Relaxed structures: SrPdAu4

In SrPdAu4, one Sr atom in 6 was replaced by Na, Ba or Hf. All runs used one cell of 36 atoms, in which the atoms and the lattice relaxed.

SrPdAu4 (P-6m2), relaxed in SG4 (VASP):
{"group": "P-6m2", "cell": {"a": 5.558, "c": 4.504}, "sites": [["Au", "1c", "1/3", "2/3", 0], ["Au", "3k", 0.5012, 0.0024, 0.5], ["Pd", "1e", "2/3", "1/3", 0], ["Sr", "1a", 0, 0, 0]]}

SrPdAu4 (P-6m2), relaxed in HSE06 (our DFT code):
{"group": "P-6m2", "cell": {"a": 5.628, "c": 4.569}, "sites": [["Au", "1c", "1/3", "2/3", 0], ["Au", "3k", 0.5011, 0.0023, 0.5], ["Pd", "1e", "2/3", "1/3", 0], ["Sr", "1a", 0, 0, 0]]}

Na substituting for Sr in SrPdAu4 (P-6m2), 1 in 6, relaxed in r2SCAN (our DFT code):
{"group": "P-62m", "cell": {"a": 9.709, "c": 9.069}, "sites": [["Au", "3f", 0, 0.3196, 0], ["Au", "3g", 0, 0.3348, 0.5], ["Au", "6i", 0, 0.5002, 0.2443], ["Au", "12l", 0.1661, 0.8304, 0.252], ["Na", "1a", 0, 0, 0], ["Pd", "3f", 0, 0.6742, 0], ["Pd", "3g", 0, 0.6631, 0.5], ["Sr", "1b", 0, 0, 0.5], ["Sr", "2c", "1/3", "2/3", 0], ["Sr", "2d", "1/3", "2/3", 0.5]]}

Na substituting for Sr in SrPdAu4 (P-6m2), 1 in 6, relaxed in PBEsol (our DFT code):
{"group": "P-62m", "cell": {"a": 9.618, "c": 8.996}, "sites": [["Au", "3f", 0, 0.3217, 0], ["Au", "3g", 0, 0.3353, 0.5], ["Au", "6i", 0, 0.5004, 0.245], ["Au", "12l", 0.1659, 0.8309, 0.2518], ["Na", "1a", 0, 0, 0], ["Pd", "3f", 0, 0.6731, 0], ["Pd", "3g", 0, 0.6631, 0.5], ["Sr", "1b", 0, 0, 0.5], ["Sr", "2c", "1/3", "2/3", 0], ["Sr", "2d", "1/3", "2/3", 0.5]]}

Na substituting for Sr in SrPdAu4 (P-6m2), 1 in 6, relaxed in SG4 (VASP):
{"group": "P-62m", "cell": {"a": 9.612, "c": 8.987}, "sites": [["Au", "3f", 0, 0.3219, 0], ["Au", "3g", 0, 0.3353, 0.5], ["Au", "6i", 0, 0.5004, 0.2451], ["Au", "12l", 0.1659, 0.831, 0.2518], ["Na", "1a", 0, 0, 0], ["Pd", "3f", 0, 0.6732, 0], ["Pd", "3g", 0, 0.6633, 0.5], ["Sr", "1b", 0, 0, 0.5], ["Sr", "2c", "1/3", "2/3", 0], ["Sr", "2d", "1/3", "2/3", 0.5]]}

Na substituting for Sr in SrPdAu4 (P-6m2), 1 in 6, relaxed in HSE06 (our DFT code):
{"group": "P-62m", "cell": {"a": 9.728, "c": 9.119}, "sites": [["Au", "3f", 0, 0.3216, 0], ["Au", "3g", 0, 0.334, 0.5], ["Au", "6i", 0, 0.5001, 0.2457], ["Au", "12l", 0.1662, 0.8307, 0.2514], ["Na", "1a", 0, 0, 0], ["Pd", "3f", 0, 0.6723, 0], ["Pd", "3g", 0, 0.6641, 0.5], ["Sr", "1b", 0, 0, 0.5], ["Sr", "2c", "1/3", "2/3", 0], ["Sr", "2d", "1/3", "2/3", 0.5]]}

Ba substituting for Sr in SrPdAu4 (P-6m2), 1 in 6, relaxed in r2SCAN (our DFT code):
{"group": "P-62m", "cell": {"a": 9.764, "c": 9.083}, "sites": [["Au", "3f", 0, 0.3396, 0], ["Au", "3g", 0, 0.3312, 0.5], ["Au", "6i", 0, 0.5014, 0.2529], ["Au", "12l", 0.1663, 0.8311, 0.2494], ["Ba", "1a", 0, 0, 0], ["Pd", "3f", 0, 0.6621, 0], ["Pd", "3g", 0, 0.6691, 0.5], ["Sr", "1b", 0, 0, 0.5], ["Sr", "2c", "1/3", "2/3", 0], ["Sr", "2d", "1/3", "2/3", 0.5]]}

Ba substituting for Sr in SrPdAu4 (P-6m2), 1 in 6, relaxed in PBEsol (our DFT code):
{"group": "P-62m", "cell": {"a": 9.66, "c": 9.014}, "sites": [["Au", "3f", 0, 0.3387, 0], ["Au", "3g", 0, 0.3316, 0.5], ["Au", "6i", 0, 0.5014, 0.2524], ["Au", "12l", 0.1662, 0.8314, 0.2494], ["Ba", "1a", 0, 0, 0], ["Pd", "3f", 0, 0.663, 0], ["Pd", "3g", 0, 0.6687, 0.5], ["Sr", "1b", 0, 0, 0.5], ["Sr", "2c", "1/3", "2/3", 0], ["Sr", "2d", "1/3", "2/3", 0.5]]}

Ba substituting for Sr in SrPdAu4 (P-6m2), 1 in 6, relaxed in SG4 (VASP):
{"group": "P-62m", "cell": {"a": 9.652, "c": 9.004}, "sites": [["Au", "3f", 0, 0.662, 0], ["Au", "3g", 0, 0.6682, 0.5], ["Au", "6i", 0, 0.4986, 0.252], ["Au", "12l", 0.1662, 0.3347, 0.2496], ["Ba", "1a", 0, 0, 0], ["Pd", "3f", 0, 0.3363, 0], ["Pd", "3g", 0, 0.3315, 0.5], ["Sr", "1b", 0, 0, 0.5], ["Sr", "2c", "1/3", "2/3", 0], ["Sr", "2d", "1/3", "2/3", 0.5]]}

Ba substituting for Sr in SrPdAu4 (P-6m2), 1 in 6, relaxed in HSE06 (our DFT code):
{"group": "P-62m", "cell": {"a": 9.778, "c": 9.135}, "sites": [["Au", "3f", 0, 0.6611, 0], ["Au", "3g", 0, 0.6683, 0.5], ["Au", "6i", 0, 0.4987, 0.2522], ["Au", "12l", 0.1664, 0.335, 0.2496], ["Ba", "1a", 0, 0, 0], ["Pd", "3f", 0, 0.3373, 0], ["Pd", "3g", 0, 0.3314, 0.5], ["Sr", "1b", 0, 0, 0.5], ["Sr", "2c", "1/3", "2/3", 0], ["Sr", "2d", "1/3", "2/3", 0.5]]}

Hf substituting for Sr in SrPdAu4 (P-6m2), 1 in 6, relaxed in r2SCAN (our DFT code):
{"group": "P-62m", "cell": {"a": 9.629, "c": 9.216}, "sites": [["Au", "3f", 0, 0.3196, 0], ["Au", "3g", 0, 0.3381, 0.5], ["Au", "6i", 0, 0.5034, 0.2384], ["Au", "12l", 0.1682, 0.8316, 0.2565], ["Hf", "1a", 0, 0, 0], ["Pd", "3f", 0, 0.7263, 0], ["Pd", "3g", 0, 0.6608, 0.5], ["Sr", "1b", 0, 0, 0.5], ["Sr", "2c", "1/3", "2/3", 0], ["Sr", "2d", "1/3", "2/3", 0.5]]}

Hf substituting for Sr in SrPdAu4 (P-6m2), 1 in 6, relaxed in PBEsol (our DFT code):
{"group": "P-62m", "cell": {"a": 9.534, "c": 9.112}, "sites": [["Au", "3f", 0, 0.3149, 0], ["Au", "3g", 0, 0.3409, 0.5], ["Au", "6i", 0, 0.5029, 0.2367], ["Au", "12l", 0.1672, 0.8322, 0.2566], ["Hf", "1a", 0, 0, 0], ["Pd", "3f", 0, 0.713, 0], ["Pd", "3g", 0, 0.6588, 0.5], ["Sr", "1b", 0, 0, 0.5], ["Sr", "2c", "1/3", "2/3", 0], ["Sr", "2d", "1/3", "2/3", 0.5]]}

Hf substituting for Sr in SrPdAu4 (P-6m2), 1 in 6, relaxed in SG4 (VASP):
{"group": "P-62m", "cell": {"a": 9.527, "c": 9.096}, "sites": [["Au", "3f", 0, 0.3139, 0], ["Au", "3g", 0, 0.3406, 0.5], ["Au", "6i", 0, 0.5027, 0.237], ["Au", "12l", 0.167, 0.8324, 0.2564], ["Hf", "1a", 0, 0, 0], ["Pd", "3f", 0, 0.7107, 0], ["Pd", "3g", 0, 0.6591, 0.5], ["Sr", "1b", 0, 0, 0.5], ["Sr", "2c", "1/3", "2/3", 0], ["Sr", "2d", "1/3", "2/3", 0.5]]}

Hf substituting for Sr in SrPdAu4 (P-6m2), 1 in 6, relaxed in HSE06 (our DFT code):
{"group": "P-62m", "cell": {"a": 9.642, "c": 9.277}, "sites": [["Au", "3f", 0, 0.3203, 0], ["Au", "3g", 0, 0.3376, 0.5], ["Au", "6i", 0, 0.5033, 0.24], ["Au", "12l", 0.1676, 0.3356, 0.2559], ["Hf", "1a", 0, 0, 0], ["Pd", "3f", 0, 0.7268, 0], ["Pd", "3g", 0, 0.6621, 0.5], ["Sr", "1b", 0, 0, 0.5], ["Sr", "2c", "1/3", "2/3", 0], ["Sr", "2d", "1/3", "2/3", 0.5]]}
